Relaxed structures: I4/m Ta4N5(001) on F-43m CdTe(110)

2 cells of Ta4N5(001) on 3 of CdTe(110), with [100] along [001]; the film is strained by +1.1% and −4.7% in the plane and +1.0% along its normal. The learned potential PET-MAD placed the film on the substrate, for up to three pairs of terminations. DFT then relaxed up to 6 Å on each side of the interface, with the rest of the substrate held and the rest of the film rigid, and the same atoms of each slab alone.

The interface (30 Cd, 60 N, 48 Ta and 30 Te atoms), relaxed in r2SCAN+rVV10:
168
Lattice="0 6.5269 0 -13.8457 0 0 0 0 48" pbc="T T F"
Te -9.233 5.041 6.565
Te -4.618 5.041 6.565
Te -0.002 5.041 6.565
Cd -11.542 3.733 7.371
Cd -6.927 3.733 7.371
Cd -2.311 3.733 7.371
Cd -9.231 6.459 8.985
Cd -4.616 6.459 8.985
Cd -0.001 6.459 8.985
Te -11.541 1.579 9.113
Te -6.926 1.579 9.113
Te -2.31 1.579 9.113
Cd -11.538 3.264 11.376
Cd -6.923 3.264 11.376
Cd -2.308 3.264 11.376
Te -9.23 4.895 11.376
Te -4.615 4.895 11.376
Te 0 4.895 11.376
Cd -9.23 0 13.683
Cd -4.615 0 13.683
Cd 0 0 13.683
Te -11.538 1.632 13.683
Te -6.923 1.632 13.683
Te -2.308 1.632 13.683
Cd -11.538 3.264 15.991
Cd -6.923 3.264 15.991
Cd -2.308 3.264 15.991
Te -9.23 4.895 15.991
Te -4.615 4.895 15.991
Te 0 4.895 15.991
Cd -9.23 0 18.299
Cd -4.615 0 18.299
Cd 0 0 18.299
Te -11.538 1.632 18.299
Te -6.923 1.632 18.299
Te -2.308 1.632 18.299
Cd -11.538 3.264 20.606
Cd -6.923 3.264 20.606
Cd -2.308 3.264 20.606
Te -9.23 4.895 20.606
Te -4.615 4.895 20.606
Te 0 4.895 20.606
Cd -9.23 0 22.914
Cd -4.615 0 22.914
Cd 0 0 22.914
Te -11.538 1.632 22.914
Te -6.923 1.632 22.914
Te -2.308 1.632 22.914
Te -4.558 4.704 25.067
Te -13.823 4.806 25.118
Cd -11.475 3.281 25.22
Cd -7.009 3.34 25.166
Cd -2.197 3.129 25.349
Te -9.233 5.026 25.316
Cd -4.636 0.281 26.798
Te -2.188 1.272 27.503
Cd -9.169 0.148 27.645
Te -11.704 1.745 27.569
Te -6.719 1.849 27.553
Cd -13.618 6.027 27.62
N -4.9 0.004 30.159
Ta -9.799 0.678 30.445
Ta -2.596 0.946 30.387
N -0.69 1.324 30.417
N -3.636 2.676 30.415
N -13.081 3.86 30.432
N -6.117 3.928 30.441
N -2.107 5.336 30.384
Ta -0.024 5.685 30.435
N -11.802 6.468 30.377
N -7.662 1.242 30.509
Ta -12.501 1.877 30.504
Ta -5.76 1.896 30.457
N -10.469 2.61 30.542
N -8.989 5.091 30.471
Ta -7.145 5.69 30.541
Ta -10.992 4.62 30.598
Ta -4.078 4.717 30.575
N -2.739 0.624 32.529
N -5.455 1.893 32.517
N -9.639 0.603 32.561
Ta -7.573 1.395 32.65
Ta -0.671 1.373 32.623
N -12.397 1.903 32.559
Ta -3.389 2.604 32.579
N -1.418 3.256 32.599
Ta -13.312 3.908 32.619
Ta -6.379 3.882 32.62
N -11.173 4.574 32.591
N -4.257 4.636 32.551
Ta -2.107 5.143 32.595
N -6.994 5.883 32.569
N -0.052 5.906 32.572
Ta -10.281 2.564 32.659
N -8.341 3.243 32.655
Ta -9.054 5.125 32.658
Ta -2.884 0.684 34.649
Ta -9.816 0.669 34.703
Ta -5.612 1.848 34.654
Ta -12.523 1.858 34.674
Ta -11.059 4.647 34.698
Ta -4.122 4.657 34.652
Ta -13.76 5.843 34.686
Ta -6.832 5.849 34.681
N -11.789 6.516 34.74
N -4.851 6.52 34.732
N -7.728 1.289 34.81
N -0.78 1.301 34.788
N -10.475 2.636 34.806
N -3.552 2.634 34.772
N -13.109 3.874 34.788
N -6.164 3.88 34.789
N -8.953 5.202 34.805
N -2.029 5.224 34.779
N -9.607 0.621 36.88
N -2.684 0.621 36.88
Ta -7.549 1.392 36.901
Ta -0.626 1.392 36.901
N -12.385 1.932 36.88
N -5.462 1.932 36.88
Ta -10.315 2.573 36.906
Ta -3.392 2.573 36.906
N -8.322 3.249 36.873
N -1.4 3.249 36.873
Ta -13.258 3.926 36.905
Ta -6.335 3.926 36.905
N -11.18 4.566 36.879
N -4.257 4.566 36.879
Ta -9.089 5.112 36.899
Ta -2.166 5.112 36.899
N -7.034 5.884 36.881
N -0.112 5.884 36.881
Ta -9.812 0.614 39.05
Ta -2.889 0.614 39.05
N -7.713 1.367 39.044
N -0.79 1.367 39.044
Ta -12.502 1.865 39.046
Ta -5.579 1.865 39.046
N -10.41 2.619 39.043
N -3.487 2.619 39.043
N -13.152 3.883 39.041
N -6.229 3.883 39.041
Ta -11.06 4.636 39.044
Ta -4.137 4.636 39.044
N -8.93 5.133 39.041
N -2.007 5.133 39.041
N -11.784 6.511 38.982
N -4.862 6.511 38.982
Ta -13.763 5.882 39.05
Ta -6.84 5.882 39.05
Ta -7.547 1.357 41.032
Ta -0.624 1.357 41.032
Ta -10.463 2.472 41.044
Ta -3.54 2.472 41.044
Ta -13.103 4.029 41.043
Ta -6.18 4.029 41.043
Ta -9.095 5.14 41.033
Ta -2.172 5.14 41.033
N -9.589 0.625 41.273
N -2.666 0.625 41.273
N -12.461 1.981 41.279
N -5.538 1.981 41.279
N -11.103 4.516 41.277
N -4.18 4.516 41.277
N -7.054 5.872 41.278
N -0.131 5.872 41.278
N -8.321 3.248 41.456
N -1.398 3.248 41.456

The strained slab of I4/m Ta4N5(001) alone (60 N and 48 Ta atoms), relaxed in r2SCAN+rVV10:
108
Lattice="0 6.5269 0 -13.8457 0 0 0 0 25.6" pbc="T T F"
N -11.61 0.252 7.096
N -4.687 0.252 7.096
N -7.503 1.555 7.36
N -0.58 1.555 7.36
N -10.384 2.877 7.414
N -3.461 2.877 7.414
N -12.835 4.154 7.414
N -5.912 4.154 7.414
N -8.793 5.476 7.359
N -1.87 5.476 7.359
Ta -9.464 1.023 7.558
Ta -2.541 1.023 7.558
Ta -12.415 2.101 7.579
Ta -5.492 2.101 7.579
Ta -10.804 4.931 7.579
Ta -3.881 4.931 7.579
Ta -13.755 6.008 7.558
Ta -6.832 6.008 7.558
N -9.486 0.879 9.567
N -2.564 0.879 9.568
Ta -7.431 1.657 9.61
Ta -0.508 1.657 9.61
N -12.216 2.154 9.562
N -5.293 2.155 9.562
Ta -10.111 2.872 9.602
Ta -3.188 2.872 9.602
N -8.148 3.516 9.615
N -1.225 3.516 9.615
Ta -13.109 4.159 9.601
Ta -6.186 4.159 9.601
N -11.003 4.877 9.563
N -4.08 4.876 9.563
Ta -8.866 5.375 9.61
Ta -1.943 5.375 9.61
N -13.733 6.152 9.568
N -6.81 6.152 9.568
N -11.609 0.252 11.73
N -4.686 0.252 11.73
Ta -9.635 0.929 11.666
Ta -2.712 0.929 11.666
Ta -12.342 2.109 11.68
Ta -5.419 2.109 11.68
Ta -10.876 4.923 11.681
Ta -3.953 4.923 11.681
Ta -13.583 6.102 11.667
Ta -6.66 6.102 11.667
N -7.522 1.555 11.773
N -0.599 1.555 11.773
N -10.296 2.894 11.774
N -3.373 2.894 11.774
N -12.921 4.138 11.774
N -5.999 4.138 11.774
N -8.773 5.476 11.772
N -1.85 5.476 11.772
N -9.433 0.886 13.866
N -2.51 0.886 13.866
Ta -7.375 1.656 13.887
Ta -0.452 1.656 13.887
N -12.211 2.196 13.866
N -5.288 2.196 13.866
Ta -10.141 2.838 13.892
Ta -3.218 2.838 13.892
N -8.149 3.514 13.859
N -1.226 3.514 13.859
Ta -13.084 4.191 13.891
Ta -6.161 4.191 13.891
N -11.006 4.831 13.864
N -4.084 4.831 13.864
Ta -8.915 5.377 13.885
Ta -1.992 5.377 13.885
N -13.783 6.149 13.867
N -6.861 6.149 13.867
N -11.611 0.249 15.968
N -4.688 0.249 15.968
Ta -9.638 0.878 16.036
Ta -2.716 0.878 16.036
N -7.539 1.632 16.03
N -0.616 1.632 16.03
Ta -12.328 2.13 16.032
Ta -5.405 2.13 16.032
N -10.236 2.884 16.029
N -3.313 2.884 16.029
N -12.978 4.148 16.027
N -6.055 4.148 16.027
Ta -10.886 4.901 16.03
Ta -3.963 4.901 16.03
N -8.756 5.397 16.027
N -1.833 5.397 16.027
Ta -13.589 6.147 16.036
Ta -6.666 6.147 16.036
Ta -7.373 1.622 18.018
Ta -0.45 1.622 18.018
Ta -10.289 2.737 18.03
Ta -3.366 2.737 18.03
Ta -12.929 4.294 18.029
Ta -6.006 4.294 18.029
Ta -8.921 5.405 18.019
Ta -1.998 5.405 18.019
N -9.415 0.889 18.259
N -2.492 0.889 18.259
N -12.287 2.246 18.265
N -5.364 2.246 18.265
N -10.929 4.781 18.263
N -4.006 4.781 18.263
N -13.803 6.137 18.264
N -6.88 6.137 18.264
N -8.148 3.513 18.442
N -1.225 3.513 18.442
